Relaxed structures from a DFT study of Nb(NMe2)5 adsorbed on bare Cu(111)

They can include metastable forms and reference structures, such as a clean host or a free molecule. Learned potentials proposed many of the starting structures, and made any amorphous part.

A slab (C10Cu108H30N5Nb), relaxed in vdW-DF2 with the first 54 atoms held:
154
Lattice="13.7917 0 0 -6.8958 11.9439 0 0 0 31.629" pbc="T T F"
Cu 3.065 0 5.271
Cu 7.662 0 5.271
Cu 12.259 0 5.271
Cu 0.766 1.327 5.271
Cu 5.363 1.327 5.271
Cu 9.961 1.327 5.271
Cu -1.533 2.655 5.271
Cu 3.065 2.655 5.271
Cu 7.662 2.655 5.271
Cu 0.767 3.981 5.271
Cu 5.363 3.981 5.271
Cu 9.961 3.981 5.271
Cu -1.533 5.308 5.271
Cu 3.065 5.308 5.271
Cu 7.662 5.308 5.271
Cu -3.831 6.636 5.271
Cu 0.766 6.636 5.271
Cu 5.363 6.636 5.271
Cu -1.533 7.963 5.271
Cu 3.065 7.963 5.271
Cu 7.662 7.963 5.271
Cu -3.831 9.289 5.271
Cu 0.767 9.289 5.271
Cu 5.363 9.289 5.271
Cu -6.13 10.617 5.271
Cu -1.533 10.617 5.271
Cu 3.065 10.617 5.271
Cu 1.533 0 7.439
Cu 6.13 0 7.439
Cu 10.726 0 7.439
Cu -0.766 1.327 7.439
Cu 3.831 1.327 7.439
Cu 8.428 1.327 7.439
Cu 1.533 2.655 7.439
Cu 6.13 2.655 7.439
Cu 10.726 2.655 7.439
Cu -0.766 3.981 7.439
Cu 3.831 3.981 7.439
Cu 8.428 3.981 7.439
Cu -3.065 5.308 7.439
Cu 1.533 5.308 7.439
Cu 6.13 5.308 7.439
Cu -0.767 6.636 7.439
Cu 3.831 6.636 7.439
Cu 8.428 6.636 7.439
Cu -3.065 7.963 7.439
Cu 1.533 7.963 7.439
Cu 6.13 7.963 7.439
Cu -5.363 9.289 7.439
Cu -0.767 9.289 7.439
Cu 3.831 9.289 7.439
Cu -3.065 10.617 7.439
Cu 1.533 10.617 7.439
Cu 6.13 10.617 7.439
Cu 2.282 1.297 9.59
Cu 6.879 1.295 9.586
Cu 11.479 1.298 9.592
Cu -0.014 2.625 9.591
Cu 4.58 2.622 9.589
Cu 9.182 2.621 9.583
Cu 2.283 3.954 9.589
Cu 6.879 3.953 9.579
Cu 11.482 3.952 9.587
Cu -0.012 5.28 9.588
Cu 4.58 5.283 9.588
Cu 9.181 5.282 9.584
Cu -2.313 6.607 9.591
Cu 2.283 6.608 9.591
Cu 6.878 6.61 9.588
Cu -0.015 7.933 9.591
Cu 4.581 7.935 9.593
Cu 9.179 7.935 9.589
Cu -2.315 9.26 9.591
Cu 2.283 9.26 9.59
Cu 6.879 9.264 9.589
Cu -4.614 10.587 9.591
Cu -0.017 10.584 9.588
Cu 4.582 10.589 9.59
Cu -2.316 11.912 9.59
Cu 2.284 11.914 9.591
Cu 6.881 11.916 9.591
Cu 5.342 1.276 11.746
Cu 3.039 2.611 11.745
Cu 7.64 2.615 11.727
Cu 5.34 3.941 11.732
Cu 9.94 3.932 11.729
Cu -1.551 5.264 11.743
Cu 7.638 5.261 11.729
Cu 9.936 6.596 11.748
Cu 7.64 7.922 11.744
Cu 0.741 11.896 11.741
Cu 0.743 1.284 11.754
Cu 9.939 1.282 11.756
Cu 12.238 2.611 11.754
Cu 0.744 3.938 11.754
Cu 3.042 5.264 11.755
Cu 0.744 6.592 11.753
Cu 5.339 6.592 11.758
Cu -1.555 7.918 11.753
Cu 3.041 7.919 11.754
Cu -3.854 9.247 11.755
Cu 0.743 9.246 11.753
Cu 5.341 9.247 11.752
Cu -1.556 10.57 11.754
Cu 3.042 10.57 11.75
Cu 7.639 10.573 11.754
Cu -3.855 11.9 11.752
Cu 5.341 11.9 11.753
H 9.551 1.3 14.473
H 5.609 1.566 14.472
H 9.769 6.046 14.49
H 5.823 6.32 14.511
H 5.444 3.325 14.606
H 9.926 4.283 14.595
H 7.882 1.096 15.028
H 7.5 6.5 15.051
C 5.348 2.391 15.162
C 10.03 5.208 15.165
C 8.911 1.18 15.367
H 4.286 2.251 15.425
H -2.698 5.338 15.424
C 6.473 6.42 15.398
H 9.208 0.23 15.837
H 11.156 2.502 15.782
H 4.226 5.092 15.807
H 6.191 7.366 15.887
N 9.081 2.307 16.293
N 6.201 2.403 16.347
N 6.304 5.28 16.309
N 9.183 5.183 16.355
H 6.275 0.268 16.518
H 9.114 7.317 16.541
C 10.509 2.4 16.667
C 4.878 5.185 16.689
Nb 7.693 3.792 16.831
C 6.036 1.16 17.118
C 9.35 6.42 17.135
H 10.818 1.483 17.188
H 4.572 6.097 17.22
H 10.687 3.25 17.324
H 4.702 4.33 17.339
H 4.993 1.055 17.454
H -3.4 6.522 17.474
H 6.68 1.157 17.997
H 8.704 6.418 18.013
N 7.692 3.79 18.858
H 9.037 2.164 19.071
H 6.351 5.419 19.075
C 8.475 2.86 19.69
C 6.91 4.719 19.693
H 9.182 3.41 20.329
H 6.2 4.17 20.329
H 7.815 2.28 20.351
H 7.571 5.296 20.356

The free adsorbate (C10H30N5Nb), relaxed in rev-vdW-DF2:
46
C10H30N5Nb
Nb 0.036 0.018 -0.058
C -3.013 -0.562 0.22
N -1.965 0.227 -0.39
C -2.503 1.325 -1.168
H -3.736 -0.927 -0.538
H -3.599 0.023 0.96
H -2.59 -1.434 0.74
H -3.113 0.942 -2.011
H -1.698 1.944 -1.587
H -3.162 1.99 -0.571
C 1.121 -0.39 2.835
N 1.333 -0.546 1.412
C 2.53 -1.313 1.128
H 0.255 0.258 3.03
H 0.937 -1.363 3.338
H 2.008 0.058 3.328
H 2.521 -2.314 1.608
H 3.429 -0.784 1.503
H 2.654 -1.465 0.047
C -1.199 2.481 1.587
N -0.093 1.839 0.906
C 1.151 2.522 1.232
H -2.132 1.932 1.419
H -1.024 2.533 2.683
H -1.338 3.527 1.243
H 2.008 2.037 0.746
H 1.116 3.578 0.895
H 1.341 2.538 2.325
C -0.926 -2.41 -1.593
N -0.232 -2.004 -0.379
C -0.101 -3.136 0.514
H -1.058 -1.559 -2.277
H -0.352 -3.194 -2.127
H -1.928 -2.834 -1.377
H 0.526 -3.936 0.069
H -1.089 -3.598 0.73
H 0.346 -2.833 1.467
C 1.148 1.888 -2.225
N 1.055 0.532 -1.704
C 1.799 -0.402 -2.537
H 0.609 2.591 -1.579
H 0.719 1.951 -3.245
H 2.204 2.216 -2.293
H 2.874 -0.138 -2.566
H 1.429 -0.383 -3.582
H 1.703 -1.426 -2.157

The free adsorbate (C10H30N5Nb), relaxed in vdW-DF2:
46
C10H30N5Nb
Nb 0.022 0.011 -0.036
C -3.075 -0.58 0.214
N -2.013 0.237 -0.38
C -2.572 1.354 -1.153
H -3.773 -0.945 -0.555
H -3.672 -0.008 0.943
H -2.652 -1.443 0.73
H -3.172 0.974 -1.994
H -1.779 1.981 -1.56
H -3.232 1.995 -0.548
C 1.152 -0.389 2.892
N 1.35 -0.571 1.451
C 2.558 -1.36 1.177
H 0.291 0.254 3.082
H 0.978 -1.348 3.405
H 2.036 0.07 3.36
H 2.538 -2.344 1.671
H 3.451 -0.832 1.544
H 2.681 -1.526 0.107
C -1.184 2.56 1.596
N -0.071 1.884 0.919
C 1.19 2.58 1.239
H -2.114 2.015 1.448
H -1.002 2.637 2.679
H -1.317 3.587 1.223
H 2.038 2.093 0.757
H 1.152 3.624 0.893
H 1.38 2.604 2.322
C -0.936 -2.453 -1.648
N -0.243 -2.042 -0.412
C -0.095 -3.205 0.472
H -1.071 -1.605 -2.32
H -0.356 -3.223 -2.177
H -1.928 -2.882 -1.436
H 0.549 -3.974 0.018
H -1.068 -3.682 0.667
H 0.335 -2.912 1.426
C 1.131 1.899 -2.257
N 1.057 0.532 -1.707
C 1.838 -0.404 -2.538
H 0.574 2.595 -1.634
H 0.716 1.932 -3.275
H 2.174 2.241 -2.315
H 2.898 -0.113 -2.562
H 1.472 -0.405 -3.575
H 1.767 -1.417 -2.146
